Relaxed structures: I4/m Ti5Te4(100) on P-6m2 WC(10-11)

2 cells of Ti5Te4(100) on 7 of WC(10-11), with [001] along [10-1-2]; the film is strained by +1.4% and +0.1% in the plane and −0.5% along its normal. The learned potential PET-MAD placed the film on the substrate, for up to three pairs of terminations. DFT then relaxed up to 6 Å on each side of the interface, with the rest of the substrate held and the rest of the film rigid, and the same atoms of each slab alone.

The interface (49 C, 24 Te, 30 Ti and 49 W atoms), relaxed in r2SCAN+rVV10:
152
Lattice="0 7.5774 0 -10.1672 3.7887 0 0 0 43.2" pbc="T T F"
C -5.812 2.945 7.044
C -2.908 2.945 7.044
C -0.003 2.945 7.044
C -7.265 6.734 7.044
C -4.36 6.734 7.044
C -1.455 6.734 7.044
C -8.717 10.522 7.044
W -1.45 1.397 7.33
W -8.713 5.185 7.33
W -5.808 5.185 7.33
W -2.903 5.185 7.33
W -10.165 8.974 7.33
W -7.26 8.974 7.33
W -4.355 8.974 7.33
C 0 0.858 8.887
C -7.263 4.646 8.887
C -4.358 4.646 8.887
C -1.453 4.646 8.887
C -8.715 8.435 8.887
C -5.81 8.435 8.887
C -2.905 8.435 8.887
W -5.811 3.023 9.179
W -2.906 3.023 9.179
W -0.001 3.023 9.179
W -7.263 6.812 9.179
W -4.358 6.812 9.179
W -1.453 6.812 9.179
W -8.715 10.601 9.179
C -4.359 2.513 10.782
C -1.454 2.513 10.782
C -8.716 6.301 10.782
C -5.811 6.301 10.782
C -2.906 6.301 10.782
C -0.001 6.301 10.782
C -7.264 10.09 10.782
W 0 0.901 11.086
W -7.262 4.69 11.086
W -4.357 4.69 11.086
W -1.452 4.69 11.086
W -8.715 8.479 11.086
W -5.81 8.479 11.086
W -2.905 8.479 11.086
C -8.715 4.182 12.665
C -5.81 4.182 12.665
C -2.905 4.182 12.665
C 0 4.182 12.665
C -7.262 7.971 12.665
C -4.357 7.971 12.665
C -1.452 7.971 12.665
W -4.357 2.566 12.979
W -1.452 2.566 12.979
W -8.715 6.355 12.979
W -5.81 6.355 12.979
W -2.905 6.355 12.979
W 0 6.355 12.979
W -7.262 10.143 12.979
C -2.899 2.055 14.549
C -4.359 5.85 14.544
C -8.717 9.643 14.55
C -5.809 9.633 14.55
C -0.002 2.065 14.561
C -1.449 5.85 14.552
C -7.265 5.853 14.554
W -5.811 4.232 14.845
W -2.9 4.236 14.847
W -8.72 4.241 14.856
W -0.003 4.236 14.856
W -7.263 8.025 14.857
W -4.355 8.025 14.854
W -1.452 8.025 14.861
C -7.256 3.737 16.426
C -4.353 3.726 16.36
C -1.454 3.736 16.448
C -8.713 7.532 16.434
C -2.898 7.518 16.426
C -5.812 7.519 16.461
C -0.01 7.532 16.464
W -2.894 2.102 16.746
W -4.365 5.899 16.729
W -8.719 9.697 16.739
W -5.803 9.672 16.745
W -0.015 2.123 16.775
W -7.268 5.911 16.757
W -1.45 5.9 16.755
C -8.731 5.4 18.296
C -5.817 5.43 18.267
C -2.913 5.368 18.336
C -0.001 5.427 18.302
C -7.264 9.205 18.28
C -4.312 9.158 18.34
C -1.506 1.636 18.391
W -7.298 3.788 18.528
W -4.355 3.785 18.458
W -8.769 7.633 18.547
W -10.11 3.799 18.598
W -1.454 3.806 18.609
W -2.915 7.527 18.563
W -5.754 7.56 18.623
Ti -3.103 1.999 20.19
Ti -3.353 5.24 20.471
Te -5.681 3.241 20.701
Te -7.453 7.432 20.905
Te -1.49 7.35 21.113
Te -1.288 3.627 21.618
Ti -5.885 5.553 22.022
Ti -5.231 8.706 22.286
Ti -3.925 3.693 22.936
Ti -3.702 6.693 22.958
Ti -2.468 1.512 23.33
Te -6.653 3.307 23.827
Ti -1.772 5.096 23.974
Te -6.458 7.061 24.085
Ti -4.909 9.091 25.035
Ti -4.94 5.072 25.151
Te -9.434 5.206 25.438
Te -9.454 8.982 25.394
Te -2.935 7.119 25.635
Te -2.936 3.268 25.69
Ti -7.578 3.315 26.404
Ti -7.578 7.103 26.404
Ti -0.523 3.303 27.039
Ti -0.523 7.091 27.039
Te -5.989 5.209 27.694
Te -5.989 8.997 27.694
Ti -8.813 5.204 28.284
Ti -8.813 8.992 28.284
Te -1.47 1.409 28.875
Te -1.47 5.198 28.875
Ti -6.934 3.318 29.528
Ti -6.934 7.107 29.528
Ti -10.05 7.094 30.162
Ti -10.05 10.883 30.162
Te -4.32 3.313 30.49
Te -4.32 7.102 30.49
Te -8.22 5.206 31.097
Te -8.22 8.995 31.097
Ti -2.443 1.418 31.463
Ti -2.443 5.206 31.463
Ti -5.641 5.208 32.078
Ti -5.641 8.997 32.078
Te -0.829 3.311 32.782
Te -0.829 7.099 32.782
Ti -3.726 3.314 33.288
Ti -3.726 7.102 33.288
Te -6.56 3.313 33.983
Te -6.56 7.102 33.983
Ti -2.059 1.42 34.436
Ti -2.059 5.209 34.436
Ti -4.789 5.208 35.039
Ti -4.789 8.996 35.039
Te -3.103 3.312 36.207
Te -3.103 7.1 36.207

The strained slab of I4/m Ti5Te4(100) alone (24 Te and 30 Ti atoms), relaxed in r2SCAN+rVV10:
54
Lattice="0 7.5774 0 -10.1672 3.7887 0 0 0 30.24" pbc="T T F"
Te -4.404 3.309 7.245
Te -4.412 7.098 7.248
Ti -2.721 1.411 8.366
Ti -2.724 5.207 8.367
Ti -5.44 5.199 9.036
Ti -5.445 8.997 9.036
Te -0.953 3.308 9.415
Te -0.951 7.096 9.418
Ti -3.773 3.304 10.109
Ti -3.774 7.101 10.109
Te -6.665 3.31 10.637
Te -6.666 7.097 10.633
Ti -1.822 1.416 11.327
Ti -1.823 5.202 11.327
Ti -5.051 5.206 11.923
Ti -5.053 8.992 11.924
Te -9.432 5.203 12.319
Te -9.433 8.991 12.318
Te -3.155 3.308 12.874
Te -3.153 7.098 12.873
Ti -7.613 3.317 13.24
Ti -7.613 7.105 13.24
Ti -0.558 3.304 13.876
Ti -0.558 7.093 13.876
Te -6.025 5.211 14.53
Te -6.025 8.999 14.53
Ti -8.849 5.205 15.121
Ti -8.849 8.994 15.121
Te -1.505 1.411 15.711
Te -1.505 5.2 15.711
Ti -6.969 3.32 16.364
Ti -6.969 7.108 16.364
Ti -10.086 7.096 16.998
Ti -10.086 10.885 16.998
Te -4.356 3.315 17.326
Te -4.356 7.104 17.326
Te -8.255 5.208 17.933
Te -8.255 8.997 17.933
Ti -2.478 1.42 18.3
Ti -2.478 5.208 18.3
Ti -5.677 5.21 18.915
Ti -5.677 8.999 18.915
Te -0.865 3.313 19.618
Te -0.865 7.101 19.618
Ti -3.762 3.316 20.124
Ti -3.762 7.104 20.124
Te -6.595 3.315 20.82
Te -6.595 7.104 20.82
Ti -2.095 1.422 21.272
Ti -2.095 5.211 21.272
Ti -4.825 5.21 21.875
Ti -4.825 8.998 21.875
Te -3.138 3.314 23.043
Te -3.138 7.102 23.043
